Relaxed crystal structures

ScWO3 (R3c), relaxed in r2SCAN+U:
{"group": "R3c", "cell": {"a": 5.343, "c": 14.475}, "sites": [["Sc", "6a", 0, 0, 0.295], ["W", "6a", 0, 0, -0.002], ["O", "18b", 0.0304, 0.3652, 0.0681]]}

ScWO4 (P21/c), relaxed in r2SCAN+U:
{"group": "P2_1/c", "cell": {"a": 5.629, "b": 4.757, "c": 5.728, "beta": 113.28}, "sites": [["W", "2a", 0, 0, 0], ["Sc", "2d", 0.5, 0, 0.5], ["O", "4e", 0.8581, 0.2904, 0.1671], ["O", "4e", 0.326, 0.3167, 0.6347]]}

ScW2O6 (Pc), relaxed in r2SCAN+U:
{"group": "Pc", "cell": {"a": 4.684, "b": 4.698, "c": 10.61, "beta": 115.65}, "sites": [["Sc", "2a", 0, 0.2503, 0], ["W", "2a", 0.3268, 0.2484, 0.3317], ["W", "2a", 0.6658, 0.2509, 0.6647], ["O", "2a", 0.0408, 0.4639, 0.8281], ["O", "2a", 0.3087, 0.0555, 0.4933], ["O", "2a", 0.3686, 0.4487, 0.1697], ["O", "2a", 0.6208, 0.0462, 0.8254], ["O", "2a", 0.6878, 0.4287, 0.497], ["O", "2a", 0.9725, 0.0533, 0.1706]]}

Sc2WO5 (C2/c), relaxed in r2SCAN+U:
{"group": "C2/c", "cell": {"a": 10.764, "b": 5.322, "c": 7.286, "beta": 112.23}, "sites": [["W", "4a", 0, 0, 0], ["Sc", "8f", 0.1332, 0.4909, 0.2271], ["O", "4e", 0, 0.8167, 0.25], ["O", "8f", 0.9217, 0.3435, 0.0518], ["O", "8f", 0.1818, 0.146, 0.1506]]}

ScWO4 (Pnc2), relaxed in r2SCAN+U:
{"group": "Pnc2", "cell": {"a": 5.071, "b": 4.787, "c": 5.681}, "sites": [["W", "2a", 0, 0, 0.16], ["Sc", "2b", 0.5, 0, 0.8138], ["O", "4c", 0.1631, 0.2567, 0.3904], ["O", "4c", 0.3098, 0.7089, 0.6066]]}

ScWO4 (Cm), relaxed in r2SCAN+U:
{"group": "Cm", "cell": {"a": 9.109, "b": 6.693, "c": 6.29, "beta": 132.72}, "sites": [["Sc", "2a", 0, 0, 0], ["Sc", "2a", 0.4908, 0, 0.2424], ["W", "2a", 0.4932, 0, 0.7312], ["W", "2a", 0.9859, 0, 0.476], ["O", "2a", 0.2989, 0, 0.775], ["O", "2a", 0.3027, 0, 0.3143], ["O", "2a", 0.685, 0, 0.706], ["O", "2a", 0.7021, 0, 0.1847], ["O", "4b", 0.4969, 0.3026, 0.7298], ["O", "4b", 0.4971, 0.3056, 0.2545]]}

ScWO4 (Pmc21), relaxed in r2SCAN+U:
{"group": "Pmc2_1", "cell": {"a": 3.212, "b": 4.938, "c": 9.802}, "sites": [["W", "2a", 0, 0.763, 0.133], ["Sc", "2b", 0.5, 0.7478, 0.8564], ["O", "2a", 0, 0.5714, 0.9652], ["O", "2a", 0, 0.0379, 0.2679], ["O", "2b", 0.5, 0.9472, 0.0449], ["O", "2b", 0.5, 0.5667, 0.2141]]}

ScWO4 (P21), relaxed in r2SCAN+U:
{"group": "P2_1", "cell": {"a": 4.726, "b": 5.169, "c": 5.685, "beta": 90.58}, "sites": [["Sc", "2a", 0.2487, 0, 0.4239], ["W", "2a", 0.2522, 0.4913, 0.0947], ["O", "2a", 0.0139, 0.8304, 0.1109], ["O", "2a", 0.0338, 0.3357, 0.358], ["O", "2a", 0.4647, 0.6604, 0.3454], ["O", "2a", 0.483, 0.1748, 0.1219]]}
